Relaxed structures from a DFT study of Cl on C's site next to interstitial H in SiC (P63mc); 4H polytype

They can include metastable forms, forms that only their symmetry keeps from distorting, and reference structures, such as a clean host or a free molecule. Many lattices were held, and may come from another functional. Learned potentials proposed many of the starting structures, and made any amorphous part.

A supercell with the defect (47 C, 1 Cl, 1 H and 48 Si atoms), relaxed in r2SCAN:
97
Lattice="9.2337 5.3311 0 -9.2337 5.3311 0 0 5.3311 10.0772" pbc="T T T"
Si -3.075 5.334 0
Si 6.153 5.334 0.001
H 1.537 4.441 0.503
C 1.538 2.597 1.894
C -1.541 2.671 1.886
C -6.156 5.325 1.887
C -3.087 5.335 1.893
C 6.164 5.335 1.893
C -0.062 5.364 1.887
C 3.137 5.363 1.886
C -4.617 8.001 1.886
C -1.545 8.003 1.89
C 1.539 7.986 1.878
C 4.622 8.003 1.892
C -0.002 10.656 1.885
Si 1.538 4.441 1.984
Si -0.011 1.765 2.519
Si -4.622 4.444 2.524
Si -1.556 4.447 2.514
Si 4.634 4.446 2.514
Si -6.146 7.097 2.522
Si -3.082 7.112 2.518
Si -0.011 7.119 2.509
Si 3.088 7.119 2.509
Si 6.16 7.111 2.519
Si -1.535 9.774 2.523
Si 1.538 9.762 2.513
C -1.57 4.439 4.416
Cl 1.542 4.436 4.425
C -6.098 7.093 4.394
C -3.086 7.111 4.412
C -0.015 7.135 4.414
C 3.092 7.138 4.412
C 6.163 7.111 4.413
C 1.538 9.732 4.395
C -4.586 9.771 4.416
C -1.529 9.769 4.416
C 4.607 9.772 4.417
C -0.06 12.421 4.388
Si -3.123 5.345 5.047
Si -4.617 7.991 5.049
Si -1.568 8.021 5.042
Si 1.538 7.999 5.049
Si 4.643 8.022 5.043
Si 7.693 7.989 5.049
Si -3.034 10.675 5.048
Si 0.036 10.654 5.072
Si 3.041 10.654 5.073
Si -0.283 5.494 5.154
Si 3.368 5.502 5.157
Si -7.698 7.339 5.276
C -0.017 5.342 6.949
C -4.62 7.998 6.929
C -1.554 7.992 6.92
C 1.538 7.995 6.927
C 4.632 7.994 6.921
C -3.074 10.664 6.929
C 6.153 10.663 6.929
C -1.536 13.328 6.929
C -0.033 10.632 6.951
C 3.111 10.634 6.953
C -6.137 10.675 6.95
C 1.542 13.363 6.977
Si 1.537 11.528 7.5
Si -1.57 6.235 7.577
Si 1.537 6.226 7.56
Si -6.153 8.888 7.567
Si -3.08 8.894 7.562
Si -0.025 8.875 7.559
Si 3.099 8.878 7.558
Si 6.157 8.892 7.562
Si -1.542 11.544 7.564
Si 4.617 11.545 7.564
Si -4.588 11.567 7.577
Si -0.002 14.218 7.566
C 1.537 6.205 9.439
C -0.031 8.862 9.429
C 3.106 8.862 9.428
C -1.551 11.562 9.447
C 1.537 11.575 9.409
C 4.627 11.563 9.448
C -1.547 6.222 9.461
C -6.149 8.892 9.456
C -3.084 8.894 9.453
C 6.158 8.893 9.454
C -4.613 11.554 9.461
C -0.009 14.223 9.454
Si -0.001 10.666 10.04
Si 3.078 10.666 10.039
Si -4.616 8.001 10.076
Si -1.55 7.999 10.07
Si 1.539 7.989 10.054
Si 4.625 7.999 10.07
Si -6.154 10.662 10.076
Si 9.231 10.661 10.075
Si -1.54 13.331 10.075
Si 1.539 13.324 10.051

A supercell with the defect (47 C, 1 Cl, 1 H and 48 Si atoms), relaxed in HSE06:
97
Lattice="9.2337 5.3311 0 -9.2337 5.3311 0 0 5.3311 10.0772" pbc="T T T"
Si -3.075 5.335 0
Si 6.153 5.334 0
H 1.537 4.441 0.497
C 1.538 2.596 1.893
C -1.541 2.671 1.886
C -6.156 5.325 1.887
C -3.088 5.335 1.893
C 6.165 5.335 1.893
C -0.062 5.364 1.886
C 3.138 5.363 1.885
C -4.616 8.001 1.887
C -1.545 8.003 1.89
C 1.539 7.986 1.878
C 4.623 8.003 1.892
C -0.002 10.655 1.886
Si 1.538 4.441 1.977
Si -0.011 1.765 2.52
Si -4.622 4.444 2.524
Si -1.556 4.447 2.514
Si 4.634 4.446 2.514
Si -6.146 7.096 2.522
Si -3.082 7.112 2.518
Si -0.011 7.119 2.509
Si 3.088 7.119 2.509
Si 6.16 7.111 2.519
Si -1.535 9.774 2.523
Si 1.538 9.762 2.513
C -1.57 4.439 4.416
Cl 1.542 4.44 4.428
C -6.098 7.091 4.395
C -3.085 7.11 4.412
C -0.015 7.135 4.414
C 3.092 7.138 4.412
C 6.162 7.11 4.413
C 1.538 9.734 4.396
C -4.586 9.771 4.416
C -1.53 9.768 4.415
C 4.607 9.771 4.416
C -0.061 12.419 4.389
Si -3.123 5.345 5.047
Si -4.617 7.99 5.049
Si -1.568 8.02 5.042
Si 1.538 8 5.049
Si 4.643 8.022 5.042
Si 7.693 7.988 5.049
Si -3.034 10.675 5.047
Si 0.034 10.653 5.071
Si 3.044 10.653 5.072
Si -0.282 5.494 5.153
Si 3.367 5.501 5.156
Si -7.698 7.339 5.276
C -0.018 5.342 6.95
C -4.619 7.999 6.929
C -1.554 7.991 6.92
C 1.538 7.995 6.928
C 4.632 7.994 6.921
C -3.075 10.664 6.928
C 6.154 10.663 6.928
C -1.536 13.329 6.929
C -0.032 10.633 6.951
C 3.11 10.635 6.954
C -6.136 10.675 6.951
C 1.542 13.361 6.979
Si 1.537 11.528 7.504
Si -1.57 6.235 7.579
Si 1.538 6.226 7.56
Si -6.152 8.887 7.568
Si -3.08 8.894 7.562
Si -0.025 8.876 7.559
Si 3.098 8.878 7.559
Si 6.157 8.892 7.562
Si -1.542 11.544 7.563
Si 4.617 11.546 7.563
Si -4.588 11.567 7.579
Si -0.003 14.217 7.567
C 1.537 6.204 9.438
C -0.03 8.862 9.431
C 3.105 8.862 9.429
C -1.552 11.563 9.446
C 1.537 11.574 9.412
C 4.629 11.564 9.447
C -1.546 6.222 9.461
C -6.149 8.892 9.456
C -3.084 8.894 9.453
C 6.158 8.893 9.454
C -4.613 11.554 9.462
C -0.009 14.223 9.454
Si -0.004 10.668 10.039
Si 3.081 10.668 10.038
Si -4.615 8.001 10.075
Si -1.55 8 10.07
Si 1.539 7.986 10.053
Si 4.625 7.999 10.07
Si -6.154 10.661 10.076
Si 9.231 10.661 10.075
Si -1.541 13.332 10.074
Si 1.539 13.324 10.051

A supercell with the defect (47 C, 1 Cl, 1 H and 48 Si atoms), relaxed in PBEsol:
97
Lattice="9.2337 5.3311 0 -9.2337 5.3311 0 0 5.3311 10.0772" pbc="T T T"
H 1.535 4.443 0.498
C 1.538 2.594 1.896
C -1.539 2.667 1.885
C -6.155 5.321 1.886
C -3.087 5.332 1.889
C 6.162 5.331 1.89
C -0.065 5.364 1.893
C 3.138 5.363 1.891
C -4.619 7.997 1.886
C -1.546 8 1.889
C 1.537 7.991 1.88
C 4.623 7.999 1.889
C -0.004 10.652 1.885
Si 1.537 4.441 2.008
Si -0.012 1.759 2.514
Si -4.618 4.44 2.519
Si -1.558 4.441 2.515
Si 4.634 4.439 2.517
Si -6.146 7.091 2.516
Si -3.083 7.107 2.516
Si -0.011 7.12 2.513
Si 3.086 7.121 2.512
Si 6.159 7.107 2.517
Si -1.54 9.77 2.519
Si 1.538 9.766 2.515
C -1.577 4.424 4.412
Cl 1.547 4.423 4.436
C -6.114 7.078 4.406
C -3.088 7.106 4.406
C -0.007 7.142 4.409
C 6.166 7.106 4.407
C 3.081 7.154 4.401
C -4.579 9.75 4.409
C -1.538 9.764 4.414
C 1.538 9.756 4.408
C 4.618 9.766 4.414
C -0.049 12.406 4.4
Si -1.571 8.006 5.044
Si 4.643 8.004 5.047
Si -3.109 5.344 5.051
Si -4.612 7.987 5.051
Si 1.538 8.001 5.05
Si 7.685 7.985 5.051
Si -0.001 10.633 5.055
Si 3.077 10.631 5.057
Si -3.05 10.675 5.054
Si -0.33 5.519 5.175
Si 3.461 5.556 5.197
Si -7.701 7.51 5.206
C -4.619 7.996 6.93
C -1.55 7.996 6.921
C 1.538 7.992 6.928
C 4.63 8.001 6.924
C -0.01 10.646 6.933
C 3.09 10.647 6.936
C -3.067 10.657 6.933
C 6.15 10.66 6.93
C -1.539 13.327 6.929
C -0.009 5.332 6.96
C -6.146 10.663 6.968
C 1.541 13.331 6.963
Si 1.538 11.526 7.545
Si -1.568 6.233 7.567
Si 1.537 6.216 7.561
Si -6.153 8.886 7.569
Si -3.077 8.895 7.564
Si -0.02 8.878 7.554
Si 3.095 8.88 7.555
Si 6.153 8.894 7.565
Si -1.54 11.542 7.558
Si 4.614 11.544 7.558
Si -4.589 11.564 7.563
Si -0.005 14.217 7.567
C 1.536 6.207 9.442
C -0.03 8.867 9.428
C 3.104 8.866 9.427
C -1.549 11.561 9.443
C 1.536 11.577 9.425
C 4.625 11.561 9.444
C -1.548 6.223 9.457
C -6.152 8.889 9.455
C -3.087 8.892 9.454
C 6.159 8.892 9.456
C -4.612 11.556 9.457
C -0.008 14.221 9.452
Si -0.008 10.665 10.049
Si 3.084 10.664 10.048
Si -0.004 5.332 10.07
Si -4.616 7.998 10.074
Si -1.55 7.998 10.066
Si 1.538 7.988 10.052
Si 4.625 7.997 10.066
Si -6.152 10.664 10.07
Si -3.077 10.665 10.073
Si 6.153 10.664 10.075
Si -1.54 13.329 10.074
Si 1.538 13.333 10.059

A supercell with the defect (47 C, 1 Cl, 1 H and 48 Si atoms), relaxed in RPBE:
97
Lattice="9.2337 5.3311 0 -9.2337 5.3311 0 0 5.3311 10.0772" pbc="T T T"
H 1.536 4.442 0.503
C 1.538 2.594 1.898
C -1.54 2.668 1.884
C -6.155 5.323 1.886
C -3.087 5.333 1.89
C 6.164 5.333 1.89
C -0.064 5.365 1.892
C 3.139 5.364 1.89
C -4.618 7.999 1.885
C -1.546 8.001 1.889
C 1.538 7.989 1.878
C 4.623 8.001 1.89
C -0.003 10.654 1.885
Si 1.538 4.442 2.003
Si -0.012 1.762 2.515
Si -4.619 4.442 2.521
Si -1.557 4.443 2.514
Si 4.635 4.442 2.515
Si -6.145 7.093 2.518
Si -3.082 7.109 2.516
Si -0.01 7.121 2.511
Si 3.087 7.122 2.51
Si 6.159 7.109 2.517
Si -1.538 9.772 2.521
Si 1.538 9.765 2.514
C -1.574 4.428 4.412
Cl 1.544 4.425 4.432
C -6.104 7.084 4.399
C -3.087 7.107 4.407
C -0.009 7.141 4.409
C 3.084 7.149 4.404
C 6.164 7.107 4.409
C 1.538 9.748 4.403
C -4.583 9.758 4.411
C -1.535 9.765 4.414
C 4.614 9.768 4.415
C -0.057 12.412 4.393
Si -3.113 5.345 5.049
Si -1.569 8.01 5.043
Si 4.642 8.011 5.045
Si -4.613 7.988 5.051
Si 1.538 8.001 5.05
Si 7.687 7.986 5.051
Si 0.011 10.641 5.06
Si 3.065 10.64 5.062
Si -3.044 10.675 5.051
Si -0.314 5.511 5.167
Si 3.417 5.531 5.177
Si -7.7 7.42 5.241
C -4.619 7.998 6.93
C -1.551 7.995 6.921
C 1.538 7.994 6.929
C 4.63 7.998 6.922
C -0.019 10.642 6.94
C 3.099 10.643 6.943
C -3.07 10.661 6.931
C 6.151 10.661 6.929
C -1.537 13.328 6.929
C -0.011 5.336 6.957
C -6.143 10.668 6.961
C 1.542 13.347 6.972
Si 1.538 11.528 7.528
Si -1.568 6.234 7.57
Si 1.537 6.221 7.561
Si -6.152 8.888 7.569
Si -3.078 8.895 7.563
Si -0.022 8.877 7.556
Si 3.096 8.88 7.556
Si 6.154 8.894 7.563
Si -1.541 11.543 7.56
Si 4.616 11.545 7.561
Si -4.589 11.565 7.569
Si -0.004 14.218 7.568
C 1.537 6.207 9.441
C -0.03 8.865 9.429
C 3.105 8.865 9.427
C -1.55 11.562 9.445
C 1.537 11.577 9.418
C 4.626 11.563 9.446
C -1.547 6.223 9.457
C -6.15 8.891 9.456
C -3.086 8.893 9.453
C 6.159 8.892 9.454
C -4.612 11.555 9.458
C -0.009 14.222 9.453
Si -0.006 10.666 10.046
Si 3.082 10.665 10.045
Si -0.004 5.331 10.072
Si -4.616 8 10.075
Si -1.55 7.998 10.067
Si 1.538 7.989 10.054
Si 4.626 7.998 10.067
Si -6.153 10.663 10.072
Si -3.076 10.665 10.074
Si 6.153 10.665 10.075
Si -1.54 13.33 10.074
Si 1.538 13.33 10.055
